Relaxed crystal structures

ScGa15O24 (R3), relaxed in HSE06:
{"group": "R3", "cell": {"a": 10.006, "c": 13.504}, "sites": [["Sc", "3a", 0, 0, 0.3572], ["Ga", "3a", 0, 0, 0.1431], ["Ga", "3a", 0, 0, 0.6446], ["Ga", "3a", 0, 0, 0.8546], ["Ga", "9b", 0.4993, -0.0005, 0.356], ["Ga", "9b", 0.5015, 0.0029, 0.146], ["Ga", "9b", 0.4991, -0.0034, 0.6446], ["Ga", "9b", 0.4989, -0.0001, 0.8554], ["O", "9b", 0.8456, 0.0016, 0.2475], ["O", "9b", 0.3482, 0.0011, 0.2517], ["O", "9b", 0.848, 0.4986, 0.2495], ["O", "9b", 0.3484, 0.5004, 0.2497], ["O", "9b", 0.1505, -0.0009, 0.7503], ["O", "9b", 0.653, 0.0014, 0.7486], ["O", "9b", 0.1541, 0.5013, 0.7494], ["O", "9b", 0.6508, 0.508, 0.7534]]}

CdGa2O4 (Pnma), relaxed in HSE06:
{"group": "Pnma", "cell": {"a": 9.123, "b": 2.961, "c": 10.578}, "sites": [["Cd", "4c", 0.757, 0.25, 0.6532], ["Ga", "4c", 0.4166, 0.25, 0.105], ["Ga", "4c", 0.4361, 0.25, 0.6132], ["O", "4c", 0.2036, 0.25, 0.1594], ["O", "4c", 0.1159, 0.25, 0.4767], ["O", "4c", 0.5298, 0.25, 0.7835], ["O", "4c", 0.4183, 0.25, 0.4294]]}

NaGa5O8 (P4332), relaxed in HSE06:
{"group": "P4_332", "cell": {"a": 8.321}, "sites": [["Na", "4b", 0.625, 0.625, 0.625], ["Ga", "12d", 0.125, 0.3706, 0.8794], ["Ga", "8c", 0.9956, 0.9956, 0.9956], ["O", "8c", 0.3868, 0.3868, 0.3868], ["O", "24e", 0.1111, 0.142, 0.3857]]}

CaGa12O19 (P63mc), relaxed in HSE06:
{"group": "P6_3mc", "cell": {"a": 5.788, "c": 22.773}, "sites": [["Ca", "2b", "2/3", "1/3", 0.2431], ["Ga", "2a", 0, 0, 0], ["Ga", "2a", 0, 0, 0.2582], ["Ga", "2b", "1/3", "2/3", 0.0267], ["Ga", "2b", "1/3", "2/3", 0.4726], ["Ga", "2b", "1/3", "2/3", 0.1907], ["Ga", "2b", "1/3", "2/3", 0.3098], ["Ga", "6c", 0.1692, 0.8308, 0.8902], ["Ga", "6c", 0.1678, 0.8322, 0.6097], ["O", "2a", 0, 0, 0.1479], ["O", "2a", 0, 0, 0.3494], ["O", "2b", "1/3", "2/3", 0.9444], ["O", "2b", "1/3", "2/3", 0.5554], ["O", "6c", 0.1817, 0.8183, 0.2504], ["O", "6c", 0.1562, 0.8438, 0.0522], ["O", "6c", 0.1552, 0.8448, 0.447], ["O", "6c", 0.5062, 0.4938, 0.1515], ["O", "6c", 0.5047, 0.4953, 0.3495]]}

MgGa2O4 (P2/c), relaxed in HSE06:
{"group": "P2/n", "cell": {"a": 8.273, "b": 5.845, "c": 5.846, "beta": 89.43}, "sites": [["Mg", "2a", 0, 0, 0], ["Mg", "2f", 0.25, 0.7551, 0.75], ["Ga", "2c", 0, 0.5, 0], ["Ga", "2e", 0.25, 0.7577, 0.25], ["Ga", "4g", 0.3754, 0.2536, 0.0098], ["O", "4g", 0.2493, 0.9896, 0.0075], ["O", "4g", 0.2402, 0.5137, 0.0075], ["O", "4g", 0.5075, 0.2573, 0.7428], ["O", "4g", 0.5045, 0.2591, 0.267]]}

MgGa2O4 (Imma), relaxed in HSE06:
{"group": "Imma", "cell": {"a": 5.799, "b": 11.911, "c": 8.272}, "sites": [["Mg", "8g", 0.25, 0.1291, 0.25], ["Ga", "4a", 0, 0, 0], ["Ga", "4e", 0, 0.25, 0.98], ["Ga", "8h", 0, 0.1168, 0.6315], ["O", "4e", 0, 0.25, 0.217], ["O", "4e", 0, 0.25, 0.7479], ["O", "8h", 0, 0.0084, 0.2379], ["O", "16j", 0.2343, 0.1234, 0.9963]]}
